Relaxed structures from a DFT study of the reaction C (second layer) + Si (top layer) → C (top layer) + Si (second layer) (direct exchange between the top two layers; the two bonded atoms swap places directly, with no adatom or vacancy to help) on H-covered Si(001)-2×1, strained by −1.5% in its plane

They can include metastable forms and reference structures, such as a clean host or a free molecule. Learned potentials proposed many of the starting structures, and made any amorphous part.

A slab (CH48Si111), relaxed in r2SCAN+rVV10 with the first 64 atoms held:
160
Lattice="15.1441 0 0 0 15.1441 0 0 0 22.5" pbc="T T F"
H 1.893 0.771 6
H 5.679 0.771 6
H 9.465 0.771 6
H 13.251 0.771 6
H 1.893 3.015 6
H 5.679 3.015 6
H 9.465 3.015 6
H 13.251 3.015 6
H 1.893 4.557 6
H 5.679 4.557 6
H 9.465 4.557 6
H 13.251 4.557 6
H 1.893 6.801 6
H 5.679 6.801 6
H 9.465 6.801 6
H 13.251 6.801 6
H 1.893 8.343 6
H 5.679 8.343 6
H 9.465 8.343 6
H 13.251 8.343 6
H 1.893 10.587 6
H 5.679 10.587 6
H 9.465 10.587 6
H 13.251 10.587 6
H 1.893 12.129 6
H 5.679 12.129 6
H 9.465 12.129 6
H 13.251 12.129 6
H 1.893 14.373 6
H 5.679 14.373 6
H 9.465 14.373 6
H 13.251 14.373 6
Si 1.893 1.893 6.98
Si 5.679 1.893 6.98
Si 9.465 1.893 6.98
Si 13.251 1.893 6.98
Si 1.893 5.679 6.98
Si 5.679 5.679 6.98
Si 9.465 5.679 6.98
Si 13.251 5.679 6.98
Si 1.893 9.465 6.98
Si 5.679 9.465 6.98
Si 9.465 9.465 6.98
Si 13.251 9.465 6.98
Si 1.893 13.251 6.98
Si 5.679 13.251 6.98
Si 9.465 13.251 6.98
Si 13.251 13.251 6.98
Si 0 1.893 8.354
Si 3.786 1.893 8.354
Si 7.572 1.893 8.354
Si 11.358 1.893 8.354
Si 0 5.679 8.354
Si 3.786 5.679 8.354
Si 7.572 5.679 8.354
Si 11.358 5.679 8.354
Si 0 9.465 8.354
Si 3.786 9.465 8.354
Si 7.572 9.465 8.354
Si 11.358 9.465 8.354
Si 0 13.251 8.354
Si 3.786 13.251 8.354
Si 7.572 13.251 8.354
Si 11.358 13.251 8.354
Si 3.82 0 9.729
Si 7.539 0 9.729
Si 11.381 0 9.734
Si 15.107 0 9.728
Si 3.828 3.792 9.737
Si 7.527 3.784 9.72
Si 11.395 3.784 9.724
Si 15.107 3.789 9.733
Si 3.811 7.572 9.716
Si 7.537 7.572 9.717
Si 11.411 7.572 9.706
Si 15.118 7.572 9.725
Si 3.828 11.352 9.737
Si 7.527 11.36 9.72
Si 11.396 11.36 9.724
Si 15.107 11.355 9.733
Si 1.891 0 11.02
Si 9.455 0 11.039
Si 1.895 3.789 11.022
Si 9.457 3.759 10.992
Si 1.895 7.572 11.022
Si 9.485 7.572 10.973
Si 1.895 11.355 11.022
Si 9.457 11.385 10.993
Si 5.683 0 11.185
Si 13.245 0 11.185
Si 5.693 3.809 11.204
Si 13.243 3.796 11.194
Si 5.667 7.572 11.157
Si 13.257 7.572 11.171
Si 5.693 11.335 11.204
Si 13.243 11.348 11.194
Si 9.476 5.665 12.279
Si 9.476 9.479 12.278
Si 1.891 1.894 12.354
Si 9.454 1.899 12.369
Si 1.899 5.681 12.359
Si 1.899 9.463 12.359
Si 9.454 13.245 12.369
Si 1.891 13.25 12.354
Si 5.682 1.902 12.595
Si 13.242 1.896 12.6
Si 5.718 5.726 12.616
Si 13.235 5.703 12.606
Si 5.719 9.418 12.616
Si 13.235 9.442 12.606
Si 5.682 13.243 12.595
Si 13.242 13.248 12.6
Si 11.209 5.702 13.836
Si 7.764 5.909 13.829
Si 7.764 9.236 13.83
Si 11.208 9.442 13.835
Si 0.098 1.894 13.855
Si 3.686 1.895 13.852
Si 11.248 1.903 13.867
Si 7.664 1.954 13.875
Si 0.098 5.684 13.856
Si 3.701 5.688 13.855
Si 0.098 9.46 13.856
Si 3.701 9.456 13.855
Si 0.098 13.249 13.855
Si 3.686 13.25 13.852
Si 7.664 13.191 13.875
Si 11.248 13.242 13.868
C 8.295 7.572 14.686
Si 10.253 7.572 14.916
Si 0.693 0 15.095
Si 3.095 0 15.093
Si 8.248 0 15.096
Si 10.651 0 15.099
Si 0.696 3.789 15.094
Si 3.099 3.791 15.091
Si 10.65 3.814 15.089
Si 8.253 3.929 15.076
Si 0.692 7.572 15.103
Si 3.09 7.572 15.103
Si 8.253 11.215 15.076
Si 10.651 11.33 15.089
Si 0.696 11.355 15.094
Si 3.099 11.353 15.091
H 7.892 7.572 15.707
H 10.507 7.574 16.387
H 0.137 0 16.481
H 3.652 0 16.478
H 7.707 0 16.488
H 11.201 0 16.487
H 0.144 3.789 16.481
H 3.652 3.786 16.478
H 11.211 3.841 16.472
H 7.705 3.908 16.466
H 0.132 7.572 16.487
H 3.65 7.572 16.487
H 7.705 11.236 16.466
H 11.211 11.303 16.472
H 0.144 11.354 16.481
H 3.652 11.359 16.478

A slab (CH48Si111), relaxed in r2SCAN+rVV10 with the first 64 atoms held:
160
Lattice="15.1441 0 0 0 15.1441 0 0 0 22.5" pbc="T T F"
H 1.893 0.771 6
H 5.679 0.771 6
H 9.465 0.771 6
H 13.251 0.771 6
H 1.893 3.015 6
H 5.679 3.015 6
H 9.465 3.015 6
H 13.251 3.015 6
H 1.893 4.557 6
H 5.679 4.557 6
H 9.465 4.557 6
H 13.251 4.557 6
H 1.893 6.801 6
H 5.679 6.801 6
H 9.465 6.801 6
H 13.251 6.801 6
H 1.893 8.343 6
H 5.679 8.343 6
H 9.465 8.343 6
H 13.251 8.343 6
H 1.893 10.587 6
H 5.679 10.587 6
H 9.465 10.587 6
H 13.251 10.587 6
H 1.893 12.129 6
H 5.679 12.129 6
H 9.465 12.129 6
H 13.251 12.129 6
H 1.893 14.373 6
H 5.679 14.373 6
H 9.465 14.373 6
H 13.251 14.373 6
Si 1.893 1.893 6.98
Si 5.679 1.893 6.98
Si 9.465 1.893 6.98
Si 13.251 1.893 6.98
Si 1.893 5.679 6.98
Si 5.679 5.679 6.98
Si 9.465 5.679 6.98
Si 13.251 5.679 6.98
Si 1.893 9.465 6.98
Si 5.679 9.465 6.98
Si 9.465 9.465 6.98
Si 13.251 9.465 6.98
Si 1.893 13.251 6.98
Si 5.679 13.251 6.98
Si 9.465 13.251 6.98
Si 13.251 13.251 6.98
Si 0 1.893 8.354
Si 3.786 1.893 8.354
Si 7.572 1.893 8.354
Si 11.358 1.893 8.354
Si 0 5.679 8.354
Si 3.786 5.679 8.354
Si 7.572 5.679 8.354
Si 11.358 5.679 8.354
Si 0 9.465 8.354
Si 3.786 9.465 8.354
Si 7.572 9.465 8.354
Si 11.358 9.465 8.354
Si 0 13.251 8.354
Si 3.786 13.251 8.354
Si 7.572 13.251 8.354
Si 11.358 13.251 8.354
Si 3.828 0.006 9.737
Si 15.107 0.003 9.733
Si 3.811 3.786 9.716
Si 7.538 3.786 9.717
Si 11.411 3.786 9.706
Si 15.118 3.786 9.725
Si 3.828 7.566 9.737
Si 7.528 7.574 9.72
Si 11.396 7.574 9.724
Si 15.108 7.569 9.733
Si 3.82 11.358 9.729
Si 7.539 11.358 9.729
Si 11.381 11.358 9.735
Si 15.107 11.358 9.729
Si 7.527 15.142 9.72
Si 11.396 15.143 9.724
Si 1.894 0.003 11.022
Si 1.896 3.786 11.022
Si 9.486 3.786 10.973
Si 1.895 7.569 11.022
Si 9.457 7.599 10.993
Si 1.891 11.358 11.02
Si 9.455 11.358 11.039
Si 9.457 15.117 10.992
Si 5.693 0.023 11.204
Si 13.243 0.01 11.195
Si 5.667 3.786 11.157
Si 13.257 3.786 11.172
Si 5.693 7.549 11.204
Si 13.244 7.562 11.194
Si 5.683 11.358 11.185
Si 13.245 11.358 11.185
Si 9.475 1.879 12.278
Si 9.477 5.693 12.278
Si 1.898 1.895 12.359
Si 1.899 5.677 12.359
Si 1.89 9.464 12.354
Si 9.454 9.459 12.369
Si 1.89 13.252 12.354
Si 9.454 13.258 12.369
Si 5.719 1.94 12.616
Si 13.235 1.917 12.607
Si 5.718 5.632 12.616
Si 13.236 5.656 12.606
Si 5.682 9.457 12.595
Si 13.242 9.462 12.6
Si 5.682 13.26 12.595
Si 13.242 13.254 12.6
Si 11.208 1.916 13.836
Si 7.764 2.122 13.829
Si 7.764 5.45 13.83
Si 11.209 5.656 13.836
Si 0.098 1.898 13.856
Si 3.7 1.902 13.855
Si 0.098 5.674 13.856
Si 3.701 5.67 13.856
Si 7.663 9.406 13.875
Si 0.098 9.464 13.856
Si 3.686 9.464 13.851
Si 11.248 9.456 13.868
Si 0.098 13.253 13.856
Si 3.686 13.253 13.851
Si 7.664 13.312 13.875
Si 11.248 13.261 13.868
C 8.294 3.786 14.686
Si 10.253 3.787 14.917
Si 0.696 0.004 15.094
Si 3.099 0.005 15.091
Si 10.65 0.028 15.088
Si 8.252 0.144 15.077
Si 0.692 3.786 15.104
Si 3.09 3.786 15.103
Si 8.253 7.43 15.076
Si 10.651 7.544 15.09
Si 0.696 7.569 15.094
Si 3.1 7.567 15.091
Si 0.693 11.358 15.096
Si 3.095 11.358 15.093
Si 8.247 11.359 15.098
Si 10.651 11.358 15.099
H 7.891 3.786 15.708
H 10.506 3.786 16.387
H 0.144 0.004 16.481
H 3.653 0 16.477
H 7.704 0.122 16.467
H 11.21 0.056 16.472
H 0.132 3.786 16.487
H 3.65 3.785 16.487
H 7.705 7.45 16.466
H 11.211 7.517 16.473
H 0.145 7.569 16.482
H 3.653 7.574 16.478
H 0.138 11.358 16.482
H 3.653 11.358 16.478
H 7.706 11.359 16.49
H 11.2 11.358 16.488

A slab (CH48Si111), relaxed in r2SCAN+rVV10 with the first 64 atoms held:
160
Lattice="15.1441 0 0 0 15.1441 0 0 0 22.5" pbc="T T F"
H 1.893 0.771 6
H 5.679 0.771 6
H 9.465 0.771 6
H 13.251 0.771 6
H 1.893 3.015 6
H 5.679 3.015 6
H 9.465 3.015 6
H 13.251 3.015 6
H 1.893 4.557 6
H 5.679 4.557 6
H 9.465 4.557 6
H 13.251 4.557 6
H 1.893 6.801 6
H 5.679 6.801 6
H 9.465 6.801 6
H 13.251 6.801 6
H 1.893 8.343 6
H 5.679 8.343 6
H 9.465 8.343 6
H 13.251 8.343 6
H 1.893 10.587 6
H 5.679 10.587 6
H 9.465 10.587 6
H 13.251 10.587 6
H 1.893 12.129 6
H 5.679 12.129 6
H 9.465 12.129 6
H 13.251 12.129 6
H 1.893 14.373 6
H 5.679 14.373 6
H 9.465 14.373 6
H 13.251 14.373 6
Si 1.893 1.893 6.98
Si 5.679 1.893 6.98
Si 9.465 1.893 6.98
Si 13.251 1.893 6.98
Si 1.893 5.679 6.98
Si 5.679 5.679 6.98
Si 9.465 5.679 6.98
Si 13.251 5.679 6.98
Si 1.893 9.465 6.98
Si 5.679 9.465 6.98
Si 9.465 9.465 6.98
Si 13.251 9.465 6.98
Si 1.893 13.251 6.98
Si 5.679 13.251 6.98
Si 9.465 13.251 6.98
Si 13.251 13.251 6.98
Si 0 1.893 8.354
Si 3.786 1.893 8.354
Si 7.572 1.893 8.354
Si 11.358 1.893 8.354
Si 0 5.679 8.354
Si 3.786 5.679 8.354
Si 7.572 5.679 8.354
Si 11.358 5.679 8.354
Si 0 9.465 8.354
Si 3.786 9.465 8.354
Si 7.572 9.465 8.354
Si 11.358 9.465 8.354
Si 0 13.251 8.354
Si 3.786 13.251 8.354
Si 7.572 13.251 8.354
Si 11.358 13.251 8.354
Si 11.386 0 9.731
Si 15.096 0.002 9.732
Si 3.845 3.798 9.736
Si 7.542 3.778 9.707
Si 11.391 3.796 9.733
Si 15.13 3.789 9.729
Si 3.845 7.56 9.736
Si 7.542 7.58 9.708
Si 11.391 7.562 9.733
Si 15.13 7.57 9.729
Si 3.803 11.361 9.719
Si 7.532 11.361 9.719
Si 11.386 11.358 9.731
Si 15.096 11.357 9.732
Si 3.803 15.141 9.719
Si 7.532 15.141 9.719
Si 1.881 0.001 11.019
Si 1.919 3.794 11.024
Si 9.448 3.799 11.012
Si 1.919 7.564 11.025
Si 9.447 7.559 11.012
Si 1.881 11.357 11.019
Si 9.452 11.367 11.015
Si 9.452 15.135 11.015
Si 13.236 0.009 11.201
Si 5.721 3.815 11.194
Si 13.263 3.783 11.171
Si 5.721 7.543 11.194
Si 13.263 7.575 11.171
Si 13.236 11.349 11.201
Si 5.665 11.37 11.156
Si 5.665 15.132 11.156
Si 9.441 1.894 12.326
Si 9.44 9.464 12.326
Si 1.885 1.895 12.351
Si 2.018 5.679 12.372
Si 9.31 5.679 12.375
Si 1.885 9.463 12.351
Si 1.876 13.251 12.353
Si 9.445 13.251 12.365
Si 5.656 1.884 12.541
Si 5.656 9.474 12.541
Si 13.229 1.915 12.618
Si 13.283 5.679 12.568
Si 13.229 9.444 12.618
Si 5.666 13.251 12.583
Si 13.229 13.251 12.609
Si 6.01 5.679 12.661
C 7.773 5.679 13.575
Si 3.689 1.889 13.835
Si 7.625 1.987 13.795
Si 0.166 5.679 13.833
Si 11.233 5.679 13.768
Si 7.625 9.371 13.795
Si 3.689 9.469 13.835
Si 3.675 13.251 13.844
Si 0.1 1.907 13.864
Si 11.202 1.927 13.859
Si 3.882 5.679 13.867
Si 11.202 9.431 13.859
Si 0.1 9.451 13.864
Si 0.088 13.251 13.86
Si 7.648 13.251 13.866
Si 11.229 13.251 13.876
Si 8.118 4.127 14.71
Si 8.118 7.231 14.71
Si 10.506 3.861 15.013
Si 10.506 7.497 15.013
Si 0.692 0.005 15.095
Si 3.094 0.003 15.086
Si 10.624 0.024 15.095
Si 8.222 0.074 15.083
Si 0.752 3.799 15.09
Si 3.16 3.796 15.082
Si 0.752 7.559 15.09
Si 3.16 7.563 15.082
Si 8.222 11.284 15.083
Si 10.624 11.334 15.095
Si 0.692 11.353 15.095
Si 3.094 11.355 15.086
H 7.438 4.337 16.022
H 7.439 7.02 16.022
H 0.143 0.005 16.483
H 3.656 0.003 16.469
H 11.166 0.035 16.486
H 7.666 0.065 16.468
H 3.699 3.742 16.473
H 0.209 3.818 16.481
H 10.898 3.886 16.453
H 0.209 7.539 16.481
H 10.898 7.473 16.453
H 3.7 7.617 16.473
H 7.666 11.292 16.468
H 11.165 11.323 16.486
H 0.143 11.352 16.483
H 3.656 11.356 16.469
